Relaxed structures: Ca6SnS8

In Ca6SnS8, every Ca atom was replaced by Mg, Sr or Ba. Each began in the structure of Ca6SnS8, and the atoms and the lattice relaxed within its symmetry.

Ca6SnS8 (Fm-3m), relaxed in r2SCAN (our DFT code):
{"group": "Fm-3m", "cell": {"a": 11.335}, "sites": [["Ca", "24d", 0, 0.25, 0.25], ["S", "8c", 0.25, 0.25, 0.25], ["S", "24e", 0, 0, 0.2296], ["Sn", "4a", 0, 0, 0]]}

Ca6SnS8 (Fm-3m), relaxed in TM (VASP):
{"group": "Fm-3m", "cell": {"a": 11.291}, "sites": [["Ca", "24d", 0, 0.25, 0.25], ["S", "8c", 0.25, 0.25, 0.25], ["S", "24e", 0, 0, 0.2304], ["Sn", "4a", 0, 0, 0]]}

Mg6SnS8 (Fm-3m), relaxed in PBEsol (our DFT code):
{"group": "Fm-3m", "cell": {"a": 10.391}, "sites": [["Mg", "24d", 0, 0.25, 0.25], ["S", "8c", 0.25, 0.25, 0.25], ["S", "24e", 0, 0, 0.2455], ["Sn", "4a", 0, 0, 0]]}

Mg6SnS8 (Fm-3m), relaxed in TM (VASP):
{"group": "Fm-3m", "cell": {"a": 10.362}, "sites": [["Mg", "24d", 0, 0.25, 0.25], ["S", "8c", 0.25, 0.25, 0.25], ["S", "24e", 0, 0, 0.2462], ["Sn", "4a", 0, 0, 0]]}

Sr6SnS8 (Fm-3m), relaxed in PBEsol (our DFT code):
{"group": "Fm-3m", "cell": {"a": 11.833}, "sites": [["S", "8c", 0.25, 0.25, 0.25], ["S", "24e", 0, 0, 0.221], ["Sn", "4a", 0, 0, 0], ["Sr", "24d", 0, 0.25, 0.25]]}

Sr6SnS8 (Fm-3m), relaxed in TM (VASP):
{"group": "Fm-3m", "cell": {"a": 11.902}, "sites": [["S", "8c", 0.25, 0.25, 0.25], ["S", "24e", 0, 0, 0.2203], ["Sn", "4a", 0, 0, 0], ["Sr", "24d", 0, 0.25, 0.25]]}

Ba6SnS8 (Fm-3m), relaxed in PBEsol (our DFT code):
{"group": "Fm-3m", "cell": {"a": 12.474}, "sites": [["Ba", "24d", 0, 0.25, 0.25], ["S", "8c", 0.25, 0.25, 0.25], ["S", "24e", 0, 0, 0.2112], ["Sn", "4a", 0, 0, 0]]}

Ba6SnS8 (Fm-3m), relaxed in TM (VASP):
{"group": "Fm-3m", "cell": {"a": 12.558}, "sites": [["Ba", "24d", 0, 0.25, 0.25], ["S", "8c", 0.25, 0.25, 0.25], ["S", "24e", 0, 0, 0.2102], ["Sn", "4a", 0, 0, 0]]}

Sr6SnS8 (Fm-3m), held on the lattice of Ca6SnS8, relaxed in r2SCAN (our DFT code):
{"group": "Fm-3m", "cell": {"a": 11.335}, "sites": [["S", "8c", 0.25, 0.25, 0.25], ["S", "24e", 0, 0, 0.2276], ["Sn", "4a", 0, 0, 0], ["Sr", "24d", 0, 0.25, 0.25]]}

Sr6SnS8 (Fm-3m), held on the lattice of Ca6SnS8, relaxed in PBEsol (our DFT code):
{"group": "Fm-3m", "cell": {"a": 11.224}, "sites": [["S", "8c", 0.25, 0.25, 0.25], ["S", "24e", 0, 0, 0.2292], ["Sn", "4a", 0, 0, 0], ["Sr", "24d", 0, 0.25, 0.25]]}

Sr6SnS8 (Fm-3m), held on the lattice of Ca6SnS8, relaxed in TM (VASP):
{"group": "Fm-3m", "cell": {"a": 11.292}, "sites": [["S", "8c", 0.25, 0.25, 0.25], ["S", "24e", 0, 0, 0.2284], ["Sn", "4a", 0, 0, 0], ["Sr", "24d", 0, 0.25, 0.25]]}
